Relaxed structures: Fm-3m Pt(100) on Cmc21 Bi2SiO5(100)

4 cells of Pt(100) on 1 of Bi2SiO5(100), with [01-1] along [001]; the film is strained by −1.8% and −4.6% in the plane and +4.5% along its normal. The learned potential PET-MAD placed the film on the substrate, for up to three pairs of terminations. DFT then relaxed up to 6 Å on each side of the interface, with the rest of the substrate held and the rest of the film rigid, and the same atoms of each slab alone.

The interface (Bi12O30Pt24Si6), relaxed in r2SCAN+rVV10:
72
Lattice="5.3101 0 0 0 5.467 0 0 0 48" pbc="T T F"
O 4.332 0.545 6.72
O 1.677 4.925 6.72
Bi 2.576 0.997 7.708
Bi 5.229 4.471 7.707
O 0.497 0.622 9.144
O 3.154 4.851 9.146
O 4.14 2.574 10.05
O 1.484 2.9 10.05
Si 0.269 1.761 10.262
Si 2.924 3.71 10.262
O 0.339 1.185 11.768
O 2.995 4.289 11.766
Bi 2.676 1.211 12.781
Bi 0.021 4.256 12.781
O 4.106 0.052 14.064
O 1.451 2.681 14.076
O 4.106 2.786 14.076
O 1.451 5.415 14.064
Bi 0.021 1.523 15.358
Bi 2.676 3.944 15.358
O 3.047 1.783 16.464
O 0.392 3.684 16.464
O 1.522 0.13 17.853
Si 2.939 0.979 17.853
Si 0.284 4.488 17.853
O 4.177 5.337 17.853
O 3.047 1.783 19.242
O 0.392 3.684 19.242
Bi 0.021 1.523 20.348
Bi 2.676 3.944 20.348
O 4.106 0.052 21.643
O 1.451 2.681 21.631
O 4.106 2.786 21.631
O 1.451 5.415 21.643
Bi 2.676 1.211 22.926
Bi 0.021 4.256 22.926
O 0.3 1.076 23.907
O 3.042 4.428 24.045
Si 0.244 1.715 25.387
Si 2.902 3.645 25.442
O 1.461 2.847 25.478
O 4.097 2.494 25.565
O 0.47 0.675 26.587
O 3.036 4.524 26.792
Bi 2.366 0.833 27.766
Bi 4.985 3.818 28.601
O 4.155 0.25 29.004
O 1.461 4.962 29.107
Pt 1.437 0.259 31.029
Pt 4.081 0.363 31.023
Pt 4.099 3.056 31.001
Pt 1.456 2.922 31.146
Pt 0.131 1.514 33.119
Pt 2.788 1.525 33.115
Pt 0.123 4.273 33.137
Pt 2.786 4.284 33.13
Pt 1.453 0.134 35.207
Pt 4.109 0.143 35.162
Pt 1.461 2.864 35.16
Pt 4.114 2.871 35.17
Pt 0.127 1.5 37.236
Pt 2.782 1.5 37.236
Pt 0.127 4.234 37.236
Pt 2.782 4.234 37.236
Pt 1.453 0.133 39.286
Pt 4.108 0.133 39.286
Pt 1.453 2.867 39.286
Pt 4.108 2.867 39.286
Pt 0.126 1.502 41.289
Pt 2.781 1.502 41.289
Pt 0.126 4.235 41.289
Pt 2.781 4.235 41.289

The strained slab of Fm-3m Pt(100) alone (Pt24), relaxed in r2SCAN+rVV10:
24
Lattice="5.3101 0 0 0 5.467 0 0 0 24" pbc="T T F"
Pt 1.404 0.123 6.912
Pt 4.059 0.118 6.912
Pt 1.404 2.856 6.912
Pt 4.059 2.851 6.912
Pt 0.076 1.486 8.919
Pt 2.731 1.486 8.919
Pt 0.076 4.22 8.919
Pt 2.731 4.22 8.919
Pt 1.403 0.119 10.957
Pt 4.058 0.117 10.957
Pt 1.402 2.852 10.957
Pt 4.057 2.851 10.957
Pt 0.073 1.483 13.019
Pt 2.728 1.483 13.019
Pt 0.073 4.217 13.019
Pt 2.728 4.217 13.019
Pt 1.399 0.116 15.068
Pt 4.054 0.116 15.068
Pt 1.399 2.849 15.068
Pt 4.054 2.849 15.068
Pt 0.072 1.485 17.071
Pt 2.727 1.485 17.071
Pt 0.072 4.218 17.071
Pt 2.727 4.218 17.071
